Relaxed structures from a DFT study of the gas-phase reaction MoCl5 + Si(O)(OSiH3)2 → Mo(OSiCl(OSiH3)2)Cl4; second reactant: a molecular model of a silanone, surface modeled: silica

They can include metastable forms and fragments. Learned potentials proposed many of the starting structures.

A free molecule (5 Cl, 6 H, 1 Mo, 3 O and 3 Si atoms, doublet), relaxed in ωB97X-D3(BJ):
18
pbc="F F F"
Mo -0.111 -2.081 -1.107
Cl 1.806 -3.043 -0.462
Cl -1.105 -4.122 -0.935
Cl -0.839 -1.984 -3.225
Cl 1.161 -0.192 -1.587
O -1.073 -1.25 0.124
Si -0.841 0.029 1.201
Cl -2.206 -0.269 2.649
O 0.635 -0.099 1.785
Si 2.147 0.58 1.677
H 2.077 1.803 0.844
H 2.56 0.928 3.057
H 3.074 -0.414 1.098
O -1.12 1.382 0.409
Si -1.459 2.038 -1.075
H -2.573 2.995 -0.879
H -0.259 2.742 -1.575
H -1.874 0.957 -1.999

The reactants' complex (5 Cl, 6 H, 1 Mo, 3 O and 3 Si atoms, doublet), relaxed in ωB97X-D3(BJ):
18
pbc="F F F"
Mo -1.614 -2.295 -0.944
Cl -0.341 -0.362 -1.691
Cl -3.177 -0.858 -0.324
Cl -1.505 -2.913 -3.069
Cl -2.975 -4.024 -0.469
Cl -0.033 -2.795 0.391
O 1.461 -0.561 0.817
Si 0.673 0.589 0.184
O -0.662 1.172 0.896
Si -1.357 0.735 2.328
H -2.721 1.317 2.35
H -0.564 1.257 3.467
H -1.459 -0.743 2.432
O 1.378 1.795 -0.63
Si 2.896 1.89 -1.282
H 3.131 0.731 -2.179
H 2.95 3.147 -2.067
H 3.919 1.919 -0.211
